Relaxed surfaces of Sr5Ti2N6 (P-1)

Miller indices refer to the conventional cell with roughly a = 6.3 Å, b = 9.1 Å, c = 9.4 Å, alpha = 106.4°, beta = 101.7°, gamma = 108.9°. A slab's termination, or an adsorbate's site, needn't be the most stable one. Unless it was free, the lattice is the bulk crystal's, which may come from another functional.

A (001) slab (24 N, 20 Sr and 8 Ti atoms), relaxed in r2SCAN:
52
Lattice="6.1937 0 0 -2.7984 8.7858 0 0 0 31.5019" pbc="T T F"
Sr -0.133 1.845 7.918
N -0.65 5.009 8.314
Sr 0.326 7.372 8.317
Sr 3.278 4.116 8.739
N 3.847 1.578 8.959
N -1.651 8.75 9.111
N 1.157 2.904 9.795
Ti 2.222 1.275 9.932
Ti 0.175 4.615 9.917
N 1.493 5.99 10.231
Sr 3.798 6.941 10.66
Sr 5.266 1.62 11.119
N -1.243 4.448 11.334
N 2.624 1.028 11.859
Sr 2.345 3.8 12.114
Sr 0.787 7.332 12.38
N 3.157 8.266 12.781
Ti 1.186 0.725 13.219
Ti -0.709 4.159 13.254
N 0.296 2.485 13.51
N 0.329 5.498 14.104
N 3.871 3.984 14.211
Sr 4.193 1.421 14.491
Sr 4.066 6.632 14.659
N -0.719 8.759 14.652
Sr 1.763 3.678 15.426
Sr 0.85 7.099 16.075
Sr 4.741 4.145 16.842
N 3.332 2.018 16.85
Sr 1.218 0.57 17.011
N -1.259 6.793 17.291
N 2.284 5.279 17.398
N 2.317 8.292 17.992
Ti 3.322 6.618 18.248
Ti 4.225 1.266 18.283
N -0.545 2.511 18.721
Sr 1.825 3.445 19.122
Sr 0.268 6.977 19.388
N 2.787 0.964 19.643
N 3.855 6.33 20.168
Sr 0.145 0.371 20.383
Sr -1.185 3.836 20.842
N 1.12 4.787 21.271
Ti 3.189 0.717 21.57
Ti 2.437 6.162 21.585
N 1.456 7.873 21.707
N 4.264 2.027 22.391
N 1.564 0.414 22.542
Sr -0.665 6.661 22.762
Sr 2.286 3.405 23.185
N 3.262 5.769 23.188
Sr 5.544 0.147 23.584

A (100) slab (24 N, 20 Sr and 8 Ti atoms), relaxed in r2SCAN with the first 18 atoms held:
52
Lattice="9.2207 0 0 -2.6029 8.9067 0 0 0 26.8938" pbc="T T F"
N 7.548 1.225 11.881
N 3.255 3.698 12.023
N 0.67 8.538 12.01
N 4.985 7.049 12.116
N 6.658 4.133 12.221
Sr 4.852 1.74 12.413
Sr -1.705 6.564 12.407
Sr 1.012 1.268 12.654
Sr 1.094 4.625 13.252
Sr 4.623 5.18 13.642
Sr 4.704 8.537 14.24
Sr 7.421 3.241 14.487
Sr 0.865 8.065 14.481
N -0.941 5.673 14.673
N 0.732 2.756 14.778
N 5.046 1.267 14.884
N 2.461 6.107 14.871
N -1.831 8.581 15.013
Sr 2.844 6.833 7.879
Sr 5.281 1.352 8.946
Sr 0.121 1.48 8.984
Sr -0.032 5.189 9.059
N 0.86 7.507 9.103
N 6.979 3.212 9.35
N 2.637 4.884 9.255
N 4.131 8.265 9.375
N 2.731 1.635 9.694
Ti -0.075 8.696 10.247
Sr 5.172 4.954 10.25
Ti 2.334 3.4 10.418
N -2.024 8.453 10.501
N 0.404 3.447 10.889
Ti 5.282 8.456 10.897
Ti 7.674 3.03 11.109
Sr 2.508 6.924 11.076
Sr 3.209 2.881 15.818
Ti -1.958 6.775 15.784
Ti 0.435 1.349 15.996
N 5.313 6.358 16.005
N 7.741 1.353 16.392
Ti 3.383 6.405 16.475
Ti 5.792 1.109 16.646
Sr 0.544 4.851 16.643
N 2.985 8.17 17.2
N 1.585 1.54 17.519
N -1.263 6.594 17.544
N 3.08 4.921 17.639
N 4.856 2.298 17.791
Sr 5.748 4.616 17.835
Sr 5.595 8.325 17.91
Sr 0.435 8.453 17.948
Sr 2.873 2.972 19.015
